Relaxed structures: In0.625Al0.25Ga0.125As/In0.1875Al0.75Ga0.0625As0.8125Sb0.1875 on InP(001)

Each layer is strained to the substrate's lattice, and an alloy is one quasirandom cell.

Bulk In0.1875Al0.75Ga0.0625As0.8125Sb0.1875, strained in its (001) plane (12 Al, 13 As, 1 Ga, 3 In and 3 Sb atoms), relaxed in r2SCAN+rVV10:
32
Lattice="8.3226 0 0 0 8.3226 0 0 0 11.5471" pbc="T T T"
In 0.095 0.004 0.641
Al 4.071 8.312 0.616
Al 4.137 4.178 0.723
In 0.021 4.16 0.752
As 2.197 4.182 2.219
As 6.125 4.192 2.215
As 2.21 8.306 2.201
Sb 6.139 8.313 2.195
Ga 2.21 2.092 3.537
Al 6.088 2.182 3.629
Al 2.138 6.234 3.609
Al 6.203 6.165 3.712
Sb 0.027 2.023 4.971
As 0.041 6.287 4.962
As 4.12 2.112 5.105
As 4.132 6.209 5.096
Al 4.067 8.315 6.423
Al 4.134 4.168 6.523
Al 0.117 8.211 6.492
In 0.018 4.24 6.606
Sb 6.225 8.309 7.934
As 2.209 4.171 8.029
As 6.111 4.174 8.02
As 2.119 8.302 7.951
Al 2.122 2.086 9.341
Al 6.193 2.161 9.437
Al 2.134 6.23 9.362
Al 6.177 6.162 9.458
As 0.026 2.121 10.651
As 0.024 6.204 10.654
As 4.123 2.104 10.844
As 4.12 6.221 10.845

A superlattice of the two layers (24 Al, 43 As, 6 Ga, 18 In and 5 Sb atoms), relaxed in r2SCAN:
96
Lattice="8.3226 0 0 0 8.3226 0 0 0 35.2168" pbc="T T T"
In 8.297 8.21 0.74
In 4.19 8.303 0.71
Ga 4.154 4.196 0.751
Al 0.014 4.275 0.8
As 6.236 4.185 2.179
As 2.094 4.271 2.15
As 2.091 8.222 2.254
As 6.234 8.316 2.34
Al 6.245 2.115 3.619
Al 6.226 6.22 3.634
In 2.078 2.107 3.666
Ga 2.105 6.225 3.653
As 4.174 6.235 5.015
As 8.318 6.235 4.976
As 4.285 2.086 5.094
As 8.198 2.087 5.095
In 4.202 4.189 6.64
In 8.283 4.201 6.621
In 8.281 8.283 6.635
In 4.203 8.293 6.652
As 2.073 4.16 8.135
As 2.074 0.008 8.185
As 6.251 4.273 8.257
As 6.248 8.219 8.307
In 2.071 2.114 9.748
In 6.251 2.111 9.745
In 2.07 6.217 9.738
Al 6.249 6.216 9.736
As 4.271 6.157 11.19
As 8.206 6.153 11.223
As 4.164 2.176 11.316
As 8.32 2.173 11.348
Ga 4.207 4.208 12.701
Al 8.277 4.201 12.73
In 4.198 8.287 12.727
In 8.278 8.287 12.77
As 2.095 4.282 14.013
As 6.225 4.171 14.186
As 2.096 8.218 14.255
As 6.215 0.008 14.385
In 2.117 2.164 15.577
Ga 2.105 6.172 15.593
Al 6.211 6.208 15.638
Al 6.196 2.13 15.652
As 0.013 6.192 16.92
As 8.242 2.131 16.995
As 4.14 6.193 17.044
As 4.231 2.133 17.161
Al 4.082 8.288 18.393
Al 4.172 4.204 18.55
In 0.084 8.306 18.468
In 8.301 4.181 18.6
As 2.198 4.188 20.015
As 2.223 8.302 19.996
Sb 6.122 8.288 20.021
As 6.114 4.212 20.09
Ga 2.217 2.094 21.342
Al 2.142 6.234 21.424
Al 6.08 2.17 21.452
Al 6.198 6.173 21.577
Sb 0.03 2.016 22.784
As 0.051 6.287 22.799
As 4.116 2.11 22.934
As 4.118 6.207 22.94
Al 0.121 8.212 24.321
Al 4.061 8.315 24.257
In 0.02 4.228 24.437
Al 4.13 4.163 24.365
As 2.118 8.301 25.784
Sb 6.225 8.308 25.762
As 2.207 4.166 25.879
As 6.111 4.17 25.865
Al 2.124 2.072 27.183
Al 2.135 6.238 27.203
Al 6.19 2.151 27.279
Al 6.176 6.167 27.3
As 0.029 2.1 28.489
As 0.026 6.216 28.498
As 4.119 2.081 28.694
As 4.117 6.234 28.697
In 0.092 0.003 30.059
In 0.038 4.151 30.113
Al 4.127 4.17 30.09
Al 4.072 8.309 30.062
As 6.13 4.175 31.536
As 2.2 4.173 31.604
Sb 6.152 8.313 31.648
As 2.196 8.302 31.652
Ga 2.207 2.108 32.975
Al 6.113 2.231 33.025
Al 2.125 6.201 33.034
Al 6.224 6.094 33.072
Sb 0.022 2.186 34.428
As 0.012 6.108 34.381
As 4.172 6.128 34.445
As 4.151 2.2 34.496
